Relaxed structures from a DFT study of interstitial H in amorphous InGaZnO4 of low density (5.24 g/cm³)

They can include metastable forms and reference structures, such as a clean host or a free molecule. Learned potentials proposed many of the starting structures, and made any amorphous part.

A periodic cell (Ga24HIn24O96Zn24, charge -1), relaxed in r2SCAN:
169
Lattice="13.3354 0 0 0 13.3354 0 0 0 13.3354" pbc="T T T"
O 13.154 5.125 0.111
O 6.198 8.945 0.139
Ga 11.087 1.226 0.18
In 12.923 9.643 0.23
O 9.319 1.795 0.389
O 4.612 3.316 0.543
Zn 7.389 7.379 0.54
O 4.367 11.282 0.466
O 6.72 0.481 0.556
Ga 8.958 3.576 0.632
Ga 5.6 4.885 0.642
In 1.106 6.631 0.586
O 3.124 6.969 0.574
Zn 5.029 12.986 0.718
Zn 0.119 3.423 0.848
O 10.964 9.917 0.855
O 7.173 3.85 1.136
Ga 2.03 0.952 1.183
Zn 5.999 2.185 1.224
O 1.796 2.743 1.346
O 8.844 12.287 1.472
O 0.163 8.19 1.623
O 11.547 0.234 1.71
In 5.553 10.054 1.739
O 3.722 0.584 1.774
In 10.804 11.624 1.956
O 12.182 2.857 2.231
In 3.342 3.788 2.207
O 9.585 4.231 2.266
O 4.875 5.331 2.31
O 7.761 6.717 2.323
O 3.952 8.947 2.425
O 13.098 10.81 2.392
O 0.87 0.314 2.521
O 1.929 5.501 2.553
In 3.617 6.912 2.721
In 7.51 13.263 2.662
Zn 7.78 4.853 2.835
Ga 12.609 1.215 2.883
O 5.857 11.879 2.935
O 6.076 1.396 3.128
Ga 11.149 4.092 3.186
Ga 13.284 9.093 3.207
O 12.34 5.533 3.315
O 6.899 9.308 3.255
Ga 0.918 11.96 3.271
O 2.719 11.573 3.36
In 4.213 13.123 3.732
Ga 7.599 7.712 3.847
Ga 3.082 9.813 3.779
Ga 0.716 4.987 3.856
O 4.073 3.065 4.037
O 10.46 11.318 3.974
O 1.517 8.97 4.163
O 1.038 3.263 4.321
O 6.986 4.062 4.401
O 12.046 8.569 4.404
Ga 5.824 2.665 4.469
O 8.21 0.162 4.687
O 12.274 1.091 4.654
O 3.484 7.058 4.849
In 6.473 10.62 4.787
O 11.094 3.579 4.911
Zn 12.105 6.684 4.876
O 9.082 8.158 4.875
Zn 10.46 9.563 4.854
O 4.399 9.927 5.023
O 0.367 11.91 5.03
O 2.954 0.57 5.165
O 6.585 6.814 5.18
Ga 9.518 12.291 5.211
O 0.615 5.903 5.503
In 2.68 2.612 5.552
Zn 12.772 2.789 5.571
Zn 1.764 7.567 5.595
O 5.55 12.347 5.716
O 8.292 11.056 5.771
Ga 12.479 13.056 5.81
Ga 7.149 5.157 5.878
O 8.966 5.412 6.01
O 6.134 1.844 6.115
Zn 1.809 12.747 6.139
Ga 6.939 0.185 6.158
In 4.928 7.807 6.177
Ga 9.448 7.126 6.379
O 10.802 12.701 6.469
Zn 10.338 4.16 6.566
O 11.252 6.863 6.611
O 6.309 9.501 6.696
H 3.931 3.059 6.838
O 1.08 2.74 6.911
O 10.453 9.693 6.955
In 4.467 10.763 6.974
Zn 0.405 4.723 7.121
O 0.902 8.287 7.169
O 0.236 0.084 7.252
O 12.065 3.708 7.422
In 8.283 9.809 7.439
O 6.79 4.401 7.509
O 3.616 8.884 7.51
O 2.581 11.663 7.512
In 12.155 8.476 7.594
O 8.523 7.773 7.839
Zn 11.193 11.348 7.785
O 7.76 13.254 7.785
O 5.228 6.607 7.902
Zn 1.44 10.115 7.961
In 5.525 2.502 8.116
Ga 0.8 1.5 8.27
O 9.6 3.375 8.284
O 12.822 10.396 8.326
O 1.41 5.278 8.64
O 5.163 0.522 8.939
Ga 8.036 4.139 8.895
In 6.945 6.98 8.933
In 8.766 1.267 9.043
Zn 4.027 5.512 9.027
In 1.465 7.335 9.038
O 4.799 11.069 9.028
Ga 11.453 3.049 9.09
O 2.368 1.195 9.185
In 3.392 12.758 9.207
O 7.977 10.68 9.314
O 7.22 2.574 9.441
O 4.375 3.713 9.353
O 12.721 7.556 9.421
In 6.487 12.32 9.515
O 10.684 1.426 9.642
In 4.165 8.839 9.557
O 10.797 11.781 9.646
O 13.159 2.162 9.655
O 1.942 9.368 9.716
Zn 0.533 4.287 10.04
O 8.108 5.628 9.965
O 3.281 6.945 10.002
Zn 2.953 2.832 10.139
O 11.937 4.431 10.242
O 6.164 8.416 10.17
Zn 12.513 10.757 10.235
Ga 9.196 11.555 10.404
Zn 11.62 0.093 10.629
O 13.32 12.47 10.727
O 8.216 13.177 10.653
Ga 12.288 7.759 11.164
O 3.058 12.131 11.203
O 1.658 3.429 11.336
O 6.029 11.403 11.458
Zn 0.48 1.937 11.626
Zn 9.089 6.279 11.553
Zn 1.893 9.175 11.642
O 11.77 9.524 11.568
In 7.115 9.558 11.622
O 3.87 9.216 11.732
O 11.004 6.717 11.856
Ga 1.337 12.292 11.939
Ga 4.317 11.001 12
O 8.816 10.847 12.056
In 11.538 4.688 12.231
O 0.53 7.865 12.21
O 8.543 8.023 12.339
O 10.65 13.191 12.354
O 9.489 4.568 12.55
Zn 9.996 9.331 12.643
O 12.237 2.484 12.768
Zn 4.564 7.681 12.838
O 1.174 10.659 12.751
O 1.328 0.55 12.856
O 5.986 6.288 12.941
In 8.542 13.15 12.858

A periodic cell (Ga24HIn24O96Zn24, charge -1), relaxed in HSE06:
169
Lattice="13.3354 0 0 0 13.3354 0 0 0 13.3354" pbc="T T T"
O 13.16 5.123 0.107
Ga 11.078 1.237 0.182
O 6.199 8.953 0.167
In 12.915 9.665 0.237
O 9.317 1.823 0.381
O 6.705 0.503 0.538
O 4.404 11.283 0.458
O 4.609 3.325 0.555
Ga 8.961 3.599 0.638
Ga 5.588 4.892 0.65
In 1.089 6.64 0.576
O 3.092 6.992 0.605
Zn 7.383 7.375 0.554
Zn 5.011 13.009 0.701
O 10.96 9.956 0.841
Zn 0.109 3.424 0.866
O 7.176 3.879 1.127
Ga 2.023 0.959 1.186
Zn 6.018 2.21 1.223
O 1.794 2.746 1.364
O 8.807 12.326 1.456
O 0.124 8.183 1.594
O 11.523 0.227 1.706
O 3.707 0.571 1.779
In 5.554 10.061 1.755
In 10.744 11.64 1.938
O 12.171 2.842 2.238
In 3.34 3.793 2.212
O 9.583 4.233 2.275
O 4.85 5.343 2.304
O 7.762 6.727 2.343
O 3.979 8.937 2.447
O 13.119 10.793 2.377
O 0.849 0.3 2.499
O 1.93 5.495 2.575
In 3.601 6.911 2.74
In 7.484 13.273 2.668
Zn 7.78 4.857 2.845
Ga 12.592 1.197 2.877
O 5.845 11.892 2.947
O 6.093 1.423 3.115
Ga 11.141 4.073 3.199
Ga 13.291 9.085 3.183
O 12.333 5.504 3.341
O 6.899 9.326 3.274
O 2.713 11.556 3.345
Ga 0.918 11.95 3.254
In 4.187 13.103 3.716
Ga 3.087 9.803 3.782
Ga 0.715 4.982 3.87
Ga 7.601 7.726 3.858
O 10.427 11.309 3.943
O 4.065 3.064 4.029
O 1.528 8.936 4.122
O 1.029 3.266 4.353
O 6.971 4.07 4.41
O 12.053 8.569 4.374
Ga 5.813 2.668 4.473
O 12.278 1.073 4.647
O 8.207 0.156 4.68
Zn 10.473 9.557 4.845
In 6.463 10.627 4.801
O 11.058 3.54 4.911
Zn 12.116 6.697 4.877
O 3.505 7.079 4.863
O 9.087 8.154 4.882
O 4.386 9.952 5.033
O 0.379 11.908 5.013
O 2.959 0.56 5.149
O 6.597 6.813 5.183
Ga 9.518 12.288 5.197
In 2.679 2.597 5.55
O 0.618 5.91 5.504
Zn 12.755 2.772 5.573
Zn 1.767 7.57 5.594
O 5.562 12.333 5.742
O 8.285 11.073 5.771
Ga 12.492 13.044 5.8
Ga 7.148 5.155 5.891
O 6.111 1.827 6.108
O 8.958 5.424 6.064
Zn 1.821 12.732 6.135
Ga 6.942 0.183 6.157
In 4.957 7.793 6.19
Ga 9.457 7.136 6.392
O 10.818 12.676 6.44
Zn 10.312 4.122 6.567
O 11.261 6.896 6.611
O 6.322 9.494 6.677
H 3.925 3.05 6.815
O 1.091 2.734 6.921
O 10.465 9.698 6.946
In 4.472 10.743 6.983
Zn 0.405 4.706 7.119
O 0.248 0.082 7.233
O 0.912 8.309 7.171
O 12.058 3.681 7.413
In 8.291 9.825 7.419
O 6.801 4.329 7.486
O 3.675 8.856 7.527
O 2.593 11.652 7.515
In 12.165 8.485 7.605
O 8.548 7.808 7.85
Zn 11.179 11.35 7.795
O 7.752 13.3 7.79
O 5.327 6.574 7.882
Zn 1.421 10.134 7.991
In 5.552 2.485 8.117
Ga 0.803 1.491 8.267
O 9.593 3.377 8.301
O 12.809 10.396 8.348
O 1.374 5.295 8.638
Ga 8.027 4.143 8.895
O 5.166 0.522 8.962
Zn 4.104 5.51 9.006
In 6.987 7.036 8.954
In 1.483 7.335 9.019
O 4.802 11.077 9.019
In 8.752 1.282 9.062
Ga 11.454 3.036 9.088
O 2.364 1.167 9.184
In 3.405 12.751 9.205
O 4.383 3.696 9.318
O 7.98 10.73 9.258
O 12.745 7.575 9.419
O 7.223 2.584 9.47
In 6.485 12.319 9.51
O 10.669 1.422 9.63
O 13.15 2.133 9.648
In 4.17 8.843 9.572
O 1.966 9.352 9.713
O 10.777 11.777 9.656
O 3.308 6.938 9.945
Zn 0.539 4.282 10.036
O 8.106 5.64 9.951
Zn 2.976 2.805 10.123
O 6.176 8.448 10.174
O 11.944 4.399 10.253
Zn 12.485 10.769 10.254
Ga 9.17 11.559 10.402
Zn 11.592 0.092 10.635
O 8.2 13.179 10.668
O 13.298 12.472 10.762
Ga 12.308 7.758 11.159
O 3.055 12.114 11.195
O 1.675 3.415 11.308
O 6.026 11.383 11.439
Zn 9.104 6.276 11.548
Zn 0.489 1.939 11.622
Zn 1.89 9.179 11.641
O 11.781 9.51 11.585
O 3.872 9.213 11.739
In 7.104 9.55 11.663
O 11.023 6.707 11.823
Ga 1.34 12.293 11.939
O 8.805 10.812 12.028
Ga 4.321 10.997 11.998
In 11.551 4.692 12.225
O 0.546 7.85 12.194
O 8.538 8.008 12.353
O 10.612 13.213 12.359
O 9.516 4.581 12.565
Zn 9.996 9.326 12.635
O 1.16 10.659 12.744
O 12.246 2.474 12.778
O 1.357 0.549 12.852
Zn 4.545 7.685 12.873
In 8.522 13.211 12.854
O 5.964 6.298 12.958

A periodic cell (Ga24HIn24O96Zn24, charge +1), relaxed in r2SCAN:
169
Lattice="13.3354 0 0 0 13.3354 0 0 0 13.3354" pbc="T T T"
O 13.29 5.046 0.095
Ga 11.108 1.238 0.178
O 6.199 8.943 0.15
In 12.863 9.649 0.231
O 9.343 1.813 0.426
O 4.605 3.298 0.436
O 6.701 0.493 0.529
Ga 5.576 4.894 0.538
Zn 7.37 7.36 0.537
O 4.416 11.322 0.532
Ga 8.978 3.607 0.602
In 1.115 6.655 0.559
O 3.132 6.924 0.624
O 10.899 9.892 0.849
Zn 5.015 13.04 0.927
O 7.177 3.929 1.001
Zn 6.088 2.248 1.117
Zn 0.005 3.527 1.184
O 1.739 2.64 1.292
Ga 2.035 0.801 1.492
O 8.813 12.318 1.497
O 0.099 8.161 1.593
O 11.57 0.163 1.651
In 5.589 10.049 1.758
In 10.73 11.585 1.978
O 3.73 0.554 2.088
In 3.364 3.745 2.086
O 9.487 4.334 2.236
O 11.971 2.837 2.29
O 4.894 5.264 2.257
O 7.672 6.734 2.335
O 12.924 10.757 2.404
O 4.011 8.892 2.458
O 1.947 5.367 2.603
In 7.539 0.055 2.679
In 3.66 6.847 2.742
O 0.769 0.36 2.788
Zn 7.637 4.853 2.811
Ga 12.425 1.185 2.913
O 5.923 11.933 2.93
O 6.277 1.647 3.014
O 2.47 11.454 3.044
Ga 10.988 4.157 3.216
Ga 13.19 9.026 3.192
O 12.3 5.502 3.338
O 6.871 9.326 3.299
Ga 0.727 11.894 3.289
Ga 2.969 9.766 3.663
Ga 0.67 4.944 3.868
Ga 7.567 7.715 3.868
In 4.108 12.641 3.881
O 3.968 3.095 4.032
O 10.434 11.362 4.026
O 1.44 8.91 4.125
O 0.672 3.146 4.319
Ga 5.753 2.681 4.435
O 6.893 4.097 4.425
O 11.984 8.524 4.429
O 11.913 1.023 4.638
O 8.206 0.219 4.735
O 3.519 7.203 4.834
O 4.176 10.545 4.823
In 6.528 10.709 4.771
O 10.825 3.65 4.923
Zn 12.095 6.657 4.913
O 9.031 8.222 4.897
Zn 10.438 9.594 4.875
In 2.406 2.304 5.09
O 0.227 11.813 5.069
O 2.918 0.344 5.183
O 6.588 6.772 5.191
Ga 9.507 12.347 5.271
Zn 12.402 2.734 5.504
O 0.67 5.879 5.481
Zn 1.77 7.584 5.594
O 8.3 11.1 5.847
O 5.623 12.381 5.793
Ga 12.391 13.047 5.79
Ga 7.171 5.116 5.924
O 8.949 5.485 6.025
O 5.931 1.883 6.128
Zn 1.722 12.539 6.139
Ga 6.924 0.298 6.166
In 4.987 7.671 6.248
Ga 9.406 7.196 6.393
O 6.227 9.485 6.522
Zn 10.482 4.457 6.62
O 11.209 6.77 6.648
O 10.785 12.672 6.578
O 0.334 0.428 6.912
In 4.439 10.733 6.921
O 1.894 2.974 6.95
Zn 0.732 4.642 7.043
O 10.433 9.592 6.982
O 0.904 8.26 7.183
O 12.337 3.631 7.267
In 8.196 9.781 7.428
O 3.677 8.83 7.47
O 6.964 4.262 7.551
In 12.152 8.411 7.615
O 2.54 11.601 7.557
O 7.709 0.149 7.825
O 8.424 7.777 7.846
Zn 11.128 11.245 7.822
O 5.298 6.412 7.88
Ga 1.182 1.632 7.955
Zn 1.391 10.081 7.993
In 5.825 2.433 8.256
O 9.851 3.572 8.29
O 12.798 10.365 8.363
O 1.583 5.263 8.657
Ga 8.239 4.168 8.935
Ga 11.577 3.116 8.974
Zn 3.937 5.432 8.97
In 6.925 6.908 9.016
O 4.841 11.066 8.961
O 5.173 0.568 9.133
In 8.94 1.214 9.136
O 4.385 3.61 9.137
In 1.505 7.325 9.064
O 2.356 1.045 9.213
O 7.98 10.755 9.247
In 3.433 12.665 9.243
O 0.05 2.275 9.272
O 12.759 7.503 9.422
In 6.507 12.345 9.544
O 10.894 1.462 9.593
O 7.494 2.605 9.579
In 4.173 8.871 9.571
O 1.986 9.361 9.718
O 10.799 11.78 9.675
H 0.165 1.658 10.007
O 8.195 5.647 10.002
O 3.355 6.941 9.972
Zn 3.123 2.627 10.065
Zn 0.744 4.263 10.072
O 6.181 8.457 10.116
O 12.159 4.356 10.229
Zn 12.523 10.767 10.274
Ga 9.196 11.513 10.422
Zn 11.61 0.049 10.694
O 8.265 13.164 10.672
O 0.001 12.496 10.779
Ga 12.327 7.729 11.165
O 3.058 12.099 11.243
O 1.857 3.297 11.283
O 6.032 11.374 11.44
Zn 9.18 6.245 11.601
In 7.1 9.526 11.641
O 11.775 9.486 11.568
Zn 1.903 9.2 11.654
O 3.877 9.239 11.764
O 11.1 6.636 11.873
O 8.803 10.793 12.05
Ga 1.349 12.284 11.998
Ga 4.344 11.025 12.075
In 11.655 4.602 12.203
O 0.585 7.831 12.172
O 8.543 7.968 12.341
O 10.614 13.22 12.353
Zn 1.012 2.179 12.488
O 9.603 4.491 12.489
Zn 9.971 9.281 12.642
O 1.131 10.634 12.763
O 12.365 2.458 12.857
O 5.945 6.323 12.879
Zn 4.534 7.703 12.858
In 8.523 13.178 12.883
O 1.45 0.395 13.128

A periodic cell (Ga24HIn24O96Zn24, charge +1), relaxed in HSE06:
169
Lattice="13.3354 0 0 0 13.3354 0 0 0 13.3354" pbc="T T T"
O 13.257 5.052 0.137
Ga 11.096 1.279 0.21
O 6.205 8.924 0.179
In 12.827 9.815 0.273
O 9.333 1.892 0.431
O 6.636 0.566 0.515
O 4.548 3.341 0.459
In 1.102 6.666 0.464
O 4.452 11.293 0.52
Ga 5.536 4.917 0.572
Zn 7.375 7.318 0.557
Ga 8.931 3.676 0.666
O 3.091 6.967 0.68
O 10.855 9.988 0.817
Zn 4.986 13.032 0.915
O 7.134 3.977 1.048
Zn 6.033 2.302 1.14
Zn 13.318 3.522 1.214
O 1.722 2.636 1.298
O 0.061 8.186 1.436
Ga 2.033 0.805 1.505
O 8.727 12.421 1.456
O 11.517 0.182 1.676
In 5.631 10.064 1.768
In 10.6 11.647 1.938
O 3.72 0.536 2.099
In 3.326 3.771 2.114
O 11.929 2.837 2.315
O 9.413 4.337 2.32
O 4.855 5.289 2.28
O 7.702 6.747 2.354
O 12.969 10.738 2.362
O 4.1 8.884 2.506
O 1.929 5.351 2.641
In 7.48 0.127 2.685
O 0.734 0.341 2.751
In 3.616 6.856 2.775
Ga 12.409 1.187 2.926
Zn 7.554 4.888 2.926
O 5.904 11.979 2.933
O 6.291 1.754 3.033
Ga 13.235 8.985 3.089
O 2.47 11.447 3.052
Ga 10.943 4.155 3.24
O 6.978 9.418 3.269
Ga 0.725 11.887 3.277
O 12.268 5.47 3.362
Ga 2.996 9.769 3.644
Ga 7.628 7.781 3.846
Ga 0.645 4.93 3.887
In 4.087 12.647 3.898
O 3.916 3.097 4.035
O 1.497 8.804 3.988
O 10.413 11.386 3.976
O 0.635 3.135 4.334
O 12.021 8.52 4.316
Ga 5.714 2.743 4.479
O 6.78 4.211 4.576
O 8.218 0.274 4.706
O 11.921 1.033 4.651
In 6.546 10.755 4.749
Zn 10.518 9.608 4.839
O 4.174 10.553 4.829
O 10.726 3.655 4.945
Zn 12.094 6.68 4.899
O 3.537 7.171 4.856
O 9.096 8.226 4.897
O 0.225 11.818 5.047
In 2.382 2.317 5.117
O 6.632 6.86 5.119
O 2.862 0.35 5.154
Ga 9.535 12.401 5.228
Zn 12.336 2.764 5.506
O 0.645 5.871 5.485
Zn 1.774 7.56 5.57
O 8.287 11.223 5.828
O 5.629 12.386 5.786
Ga 12.412 13.057 5.791
Ga 6.919 0.337 6.118
O 5.812 1.83 6.089
Ga 6.987 5.216 6.142
In 5.06 7.73 6.161
Zn 1.727 12.514 6.15
O 8.797 5.538 6.371
Ga 9.436 7.222 6.415
O 6.298 9.533 6.483
O 11.233 6.865 6.615
O 10.796 12.693 6.552
Zn 10.231 4.275 6.658
O 1.789 2.962 6.944
O 10.511 9.693 6.916
In 4.492 10.741 6.92
O 0.332 0.346 6.97
Zn 0.596 4.635 7.066
O 0.945 8.276 7.158
O 12.216 3.589 7.287
O 3.819 8.812 7.437
In 8.273 9.883 7.357
O 2.575 11.57 7.549
O 6.998 3.978 7.573
O 5.715 6.254 7.573
In 12.186 8.459 7.597
O 7.577 0.426 7.839
Zn 11.177 11.304 7.841
O 8.577 7.942 7.894
Ga 1.155 1.604 7.964
Zn 1.419 10.058 8.01
In 5.909 2.26 8.29
O 9.757 3.431 8.382
O 12.837 10.387 8.38
O 1.393 5.245 8.681
Zn 4.271 5.361 8.799
Ga 11.534 3.052 9.002
O 4.425 3.526 9.019
Ga 8.15 4.109 9.023
In 7.086 7.024 8.956
In 1.544 7.26 9.026
O 4.832 11.046 8.968
O 8.005 10.934 9.103
O 2.374 1.033 9.178
In 8.91 1.268 9.21
O 5.147 0.512 9.257
O 0.022 2.231 9.278
In 3.414 12.638 9.251
O 12.782 7.556 9.372
In 4.218 8.873 9.542
O 10.88 1.388 9.615
O 3.54 6.869 9.604
In 6.476 12.317 9.614
O 2.06 9.263 9.686
O 10.814 11.732 9.717
O 7.459 2.588 9.803
H 0.133 1.617 10.009
Zn 3.136 2.646 10.018
O 8.197 5.661 9.972
Zn 0.686 4.22 10.108
O 6.234 8.469 10.07
O 12.096 4.266 10.28
Zn 12.529 10.736 10.292
Ga 9.177 11.509 10.409
Zn 11.59 0.005 10.747
O 8.249 13.151 10.726
O 13.327 12.464 10.851
Ga 12.413 7.677 11.134
O 3.068 12.039 11.238
O 1.862 3.258 11.258
O 6.047 11.284 11.447
Zn 9.202 6.223 11.587
Zn 1.907 9.144 11.629
O 11.898 9.424 11.633
O 3.897 9.18 11.742
In 7.113 9.444 11.684
O 11.135 6.632 11.826
O 0.774 7.573 11.917
O 8.84 10.609 11.923
Ga 1.38 12.258 12.014
Ga 4.356 10.964 12.073
In 11.647 4.607 12.236
O 8.551 7.895 12.381
O 10.565 13.267 12.398
Zn 1.046 2.171 12.513
O 9.613 4.536 12.57
Zn 10.021 9.197 12.61
O 1.162 10.583 12.74
In 8.479 0.044 12.886
O 12.383 2.455 12.902
O 5.914 6.325 12.9
Zn 4.53 7.715 12.941
O 1.502 0.372 13.132

A periodic cell (Ga24HIn24O96Zn24, charge +1), relaxed in r2SCAN:
169
Lattice="13.3354 0 0 0 13.3354 0 0 0 13.3354" pbc="T T T"
Ga 11.098 1.237 0.129
O 13.218 5.071 0.117
O 6.223 8.957 0.166
In 12.832 9.853 0.293
O 9.337 1.822 0.38
O 6.695 0.52 0.526
O 4.622 3.325 0.516
In 1.096 6.65 0.496
O 4.447 11.311 0.519
Ga 8.993 3.617 0.591
Ga 5.596 4.91 0.625
O 3.118 6.937 0.595
Zn 7.398 7.362 0.586
Zn 5.005 13.061 0.842
Zn 0.139 3.386 0.901
O 10.858 9.951 0.874
O 7.205 3.935 1.058
Zn 6.094 2.261 1.158
Ga 2.009 0.881 1.313
O 1.784 2.681 1.496
O 0.102 8.225 1.463
O 8.765 12.335 1.494
O 11.519 0.198 1.639
In 5.61 10.071 1.776
O 3.682 0.52 1.969
In 10.676 11.638 2.006
O 12.101 2.862 2.206
In 3.395 3.751 2.198
O 9.562 4.314 2.219
O 4.9 5.297 2.329
O 7.708 6.73 2.379
O 4.019 8.9 2.439
O 12.914 10.769 2.411
O 0.766 0.317 2.621
O 1.982 5.412 2.633
In 7.501 0.056 2.698
In 3.627 6.868 2.739
Ga 12.477 1.206 2.857
Zn 7.749 4.843 2.851
O 2.457 11.415 3.023
O 5.901 11.938 2.956
O 6.227 1.631 3.059
Ga 13.183 8.997 3.129
Ga 11.104 4.147 3.15
O 12.359 5.534 3.318
O 6.863 9.336 3.327
Ga 0.735 11.92 3.278
Ga 2.967 9.744 3.669
In 4.04 12.663 3.788
Ga 0.704 4.94 3.867
Ga 7.555 7.724 3.899
O 10.4 11.352 4.037
O 1.427 8.861 4.065
O 3.996 3.122 4.167
O 0.756 3.18 4.429
O 6.948 4.084 4.447
O 11.974 8.507 4.37
Ga 5.78 2.691 4.49
O 11.992 1.036 4.597
O 8.188 0.206 4.752
O 3.503 7.276 4.833
O 4.157 10.557 4.823
In 6.501 10.731 4.792
O 10.926 3.675 4.879
Zn 12.101 6.641 4.904
O 9.016 8.237 4.923
Zn 10.44 9.578 4.857
O 0.262 11.88 5.069
O 2.914 0.357 5.153
O 6.579 6.783 5.234
In 2.45 2.332 5.27
Ga 9.489 12.33 5.297
Zn 12.462 2.725 5.51
O 0.682 5.872 5.502
Zn 1.735 7.582 5.587
O 5.605 12.394 5.838
Ga 12.41 13.094 5.808
Ga 7.226 5.141 5.915
O 9.014 5.46 5.912
O 8.273 11.097 5.881
Ga 6.925 0.281 6.201
O 6.016 1.926 6.204
In 4.952 7.71 6.246
Zn 1.722 12.623 6.193
Ga 9.411 7.165 6.382
O 6.194 9.489 6.537
Zn 10.53 4.423 6.595
O 11.22 6.789 6.633
O 10.793 12.691 6.566
In 4.416 10.777 6.914
O 0.314 0.468 6.995
Zn 0.754 4.606 7.038
O 10.419 9.609 6.982
O 1.878 2.92 7.144
O 0.893 8.269 7.19
O 12.384 3.594 7.289
In 8.181 9.73 7.431
O 3.643 8.875 7.502
O 6.973 4.529 7.646
In 12.132 8.445 7.586
O 2.534 11.637 7.587
O 7.734 0.079 7.84
O 8.356 7.703 7.803
Zn 11.133 11.265 7.815
O 5.057 6.497 7.941
Zn 1.417 10.082 7.991
Ga 1.023 1.641 8.218
In 5.821 2.431 8.305
O 9.922 3.626 8.292
O 12.815 10.38 8.351
O 1.657 5.34 8.633
Zn 3.755 5.325 8.771
Ga 8.323 4.195 8.944
In 6.841 6.763 8.941
Ga 11.659 3.102 9.029
O 4.84 11.062 8.965
O 5.211 0.549 9.143
In 8.941 1.172 9.13
In 1.391 7.358 9.11
O 4.392 3.594 9.174
O 2.353 1.046 9.346
O 7.999 10.703 9.263
In 3.451 12.694 9.263
O 12.663 7.549 9.408
O 7.534 2.62 9.505
In 6.529 12.3 9.535
O 10.87 1.459 9.569
O 0.011 2.277 9.594
In 4.221 8.92 9.558
O 2.023 9.296 9.717
O 10.811 11.77 9.673
O 8.18 5.652 10.031
Zn 3.11 2.659 10.148
Zn 0.735 4.264 10.051
O 3.36 6.84 10.095
O 6.181 8.369 10.083
O 12.149 4.504 10.189
Zn 12.514 10.744 10.265
Ga 9.214 11.496 10.433
Zn 11.671 0.084 10.638
O 8.255 13.139 10.678
O 0.006 12.441 10.785
H 3.186 6.595 11.014
Ga 12.36 7.718 11.193
O 3.088 12.05 11.242
O 1.866 3.405 11.338
O 6.053 11.308 11.419
Zn 9.163 6.262 11.599
In 7.129 9.466 11.602
O 11.88 9.485 11.645
Zn 0.63 1.957 11.666
Zn 1.9 9.196 11.681
O 3.891 9.199 11.754
O 11.077 6.71 11.924
O 0.769 7.593 11.9
O 8.827 10.738 12.035
Ga 1.382 12.29 11.976
Ga 4.373 10.984 12.073
In 11.637 4.66 12.175
O 10.616 13.215 12.305
O 8.544 7.958 12.38
O 9.591 4.507 12.47
O 12.321 2.45 12.734
Zn 9.993 9.249 12.669
O 1.179 10.639 12.78
O 1.398 0.526 12.929
In 8.524 13.205 12.878
O 5.956 6.334 12.954
Zn 4.593 7.77 12.994
